Relaxed structures: Fm-3m HfB12(100) on P4/nmm ZrS(001)

1 cell of HfB12(100) on 2 of ZrS(001), with [01-1] along [110]; the film is strained by −2.4% and −2.4% in the plane and +1.6% along its normal. The learned potential PET-MAD placed the film on the substrate, for up to three pairs of terminations. DFT then relaxed up to 6 Å on each side of the interface, with the rest of the substrate held and the rest of the film rigid, and the same atoms of each slab alone.

The interface (36 B, 3 Hf, 12 S and 12 Zr atoms), relaxed in r2SCAN+rVV10:
63
Lattice="3.592 3.592 0 -3.592 3.592 0 0 0 40.32" pbc="T T F"
S -1.802 3.582 6.951
S 1.79 3.582 6.951
Zr -0.006 1.785 7.675
Zr -0.006 5.377 7.675
Zr -1.797 3.581 9.618
Zr 1.796 3.581 9.618
S 0 1.786 10.329
S 0 5.378 10.329
S -1.796 3.592 12.647
S 1.796 3.592 12.647
Zr 0 1.796 13.269
Zr 0 5.388 13.269
Zr -1.796 3.592 15.337
Zr 1.796 3.592 15.337
S 0 1.796 15.959
S 0 5.388 15.959
S -1.796 3.596 18.156
S 1.796 3.567 18.234
Zr -0.017 1.791 18.853
Zr 0.018 5.383 18.852
Zr 1.795 3.749 20.937
S -0.01 2.041 21.413
S 0.01 5.635 21.413
Zr -1.795 3.812 22.36
B -0.394 1.253 23.254
B 0.394 4.845 23.255
B 1.796 3.971 23.566
B -1.796 2.048 23.87
B 0.854 1.261 24.466
B -0.854 4.853 24.466
B 1.796 2.685 24.651
B -1.796 3.424 24.806
B 0.593 2.476 25.92
B -3.069 3.72 25.942
B -0.523 3.72 25.942
B -0.592 6.067 25.92
Hf 1.796 4.881 26.216
B 0.544 1.299 27.21
B 1.796 2.495 27.239
B -1.796 3.657 27.202
B -0.544 4.891 27.211
B -0.568 1.295 28.446
B -1.797 2.524 28.447
B 1.796 3.657 28.447
B 0.569 4.886 28.447
B -0.603 2.504 29.73
B 0.554 3.685 29.709
B 3.038 3.687 29.709
Hf -1.796 4.894 29.682
B 0.603 6.097 29.73
B 1.796 3.624 30.929
B -0.552 1.276 30.999
B -1.795 2.51 31.028
B 0.554 4.869 30.999
B 1.798 2.447 32.109
B 0.546 1.254 32.302
B -0.538 4.85 32.306
B -1.792 3.531 32.386
Hf 1.804 4.81 33.056
B -3.198 3.572 33.401
B -0.392 3.573 33.4
B 0.891 2.49 33.597
B -0.893 6.08 33.6

The strained slab of Fm-3m HfB12(100) alone (36 B and 3 Hf atoms), relaxed in r2SCAN+rVV10:
39
Lattice="3.592 3.592 0 -3.592 3.592 0 0 0 23.04" pbc="T T F"
B 1.79 4.477 6.525
B -0.426 1.708 6.555
B -1.802 2.542 6.557
B 0.414 5.3 6.554
B 0.881 1.717 7.453
B -0.893 5.309 7.452
B 1.79 3.15 7.585
B -1.802 3.874 7.601
B 0.581 2.922 8.843
B -3.025 4.116 8.844
B -0.579 4.116 8.844
B -0.592 6.513 8.843
Hf 1.79 5.318 9.134
B 0.526 1.722 10.102
B -0.537 5.314 10.103
B 1.79 2.911 10.165
B -1.802 4.114 10.151
B -0.574 1.722 11.345
B -1.803 2.951 11.346
B 1.79 4.084 11.346
B 0.563 5.313 11.346
B -0.609 2.931 12.629
B 0.548 4.111 12.608
B 3.032 4.114 12.608
Hf -1.802 5.321 12.581
B 0.597 6.524 12.629
B 1.79 4.051 13.828
B -0.558 1.703 13.898
B -1.801 2.937 13.927
B 0.548 5.296 13.898
B 1.792 2.874 15.008
B 0.54 1.681 15.201
B -0.544 5.277 15.205
B -1.798 3.958 15.285
Hf 1.798 5.237 15.955
B 0.388 0.407 16.3
B -0.398 4 16.299
B 0.885 2.917 16.496
B 2.693 2.915 16.5

The interface (36 B, 3 Hf, 12 S and 12 Zr atoms), relaxed in r2SCAN+rVV10:
63
Lattice="3.592 3.592 0 -3.592 3.592 0 0 0 40.32" pbc="T T F"
S -1.802 3.582 6.819
S 1.79 3.582 6.819
Zr -0.006 1.785 7.543
Zr -0.006 5.377 7.543
Zr -1.797 3.581 9.486
Zr 1.796 3.581 9.486
S 0 1.786 10.197
S 0 5.378 10.197
S -1.796 3.592 12.515
S 1.796 3.592 12.515
Zr 0 1.796 13.137
Zr 0 5.388 13.137
Zr -1.796 3.592 15.205
Zr 1.796 3.592 15.205
S 0 1.796 15.827
S 0 5.388 15.827
S -1.756 3.635 18.009
S 1.801 3.597 18.152
Zr 0.066 5.454 18.704
Zr -0.005 1.795 18.793
Zr 1.99 3.811 21.115
S -0.292 5.123 21.112
S 0.206 2.014 21.279
Zr -2.091 3.301 21.312
B 3.088 3.618 23.51
B 1.801 4.897 23.503
B -2.094 3.337 23.629
B -0.926 4.491 23.843
Hf 0.463 2.275 23.933
B 0.491 4.575 24.71
B -0.829 5.9 24.717
B -1.917 2.246 24.964
B -3.162 3.494 24.968
B 1.73 2.324 26.067
B 0.508 3.554 26.07
B 0.492 1.067 26.165
B -0.739 2.307 26.155
B -0.709 1.111 27.425
B 1.715 3.527 27.377
B -0.656 3.576 27.387
B -1.828 4.751 27.389
Hf 0.542 5.949 27.568
B 0.527 1.115 28.682
B -0.702 2.343 28.681
B 1.758 2.342 28.682
B 0.527 3.569 28.682
B -1.815 2.341 29.907
B -3.063 3.547 29.884
B 0.529 4.726 29.887
B -0.719 5.933 29.905
Hf 0.527 2.339 30.945
B -1.841 3.531 31.177
B 2.896 3.529 31.177
B -0.698 4.746 31.178
B 1.756 4.747 31.178
B -3.066 3.778 32.407
B 0.528 4.494 32.402
B -2.164 2.342 32.582
B -0.372 5.932 32.583
B 0.525 1.521 33.415
B 0.532 3.161 33.408
B -0.86 2.343 33.486
B 1.918 2.334 33.483

The strained slab of Fm-3m HfB12(100) alone (36 B and 3 Hf atoms), relaxed in r2SCAN+rVV10:
39
Lattice="3.592 3.592 0 -3.592 3.592 0 0 0 23.04" pbc="T T F"
B -0.631 4.417 6.537
B 1.186 4.417 6.537
B -1.902 3.332 6.745
B 2.457 3.332 6.743
Hf 0.278 2.101 7.01
B -3.315 3.371 7.726
B -0.98 5.64 7.811
B 1.536 5.64 7.811
B 0.278 4.485 8.023
B 0.278 0.773 9.096
B -0.954 2.023 9.111
B 1.51 2.023 9.111
B 0.278 3.281 9.184
B -0.963 3.201 10.418
B 1.519 3.2 10.418
B -2.124 4.388 10.394
B 2.68 4.388 10.394
Hf 0.278 5.581 10.56
B 0.278 0.775 11.699
B -0.952 2.003 11.697
B 1.508 2.002 11.698
B 0.278 3.229 11.699
B 0.279 4.386 12.904
B -0.968 5.593 12.922
B 1.527 5.593 12.923
B 0.279 6.799 12.901
Hf 0.278 1.999 13.961
B -2.09 3.191 14.194
B 2.647 3.188 14.194
B -0.948 4.405 14.194
B 1.506 4.407 14.194
B -3.316 3.438 15.423
B 0.279 4.154 15.419
B -0.621 5.592 15.599
B 1.178 5.594 15.598
B 0.275 1.181 16.431
B 0.282 2.821 16.425
B -1.11 2.003 16.503
B 1.668 1.994 16.5
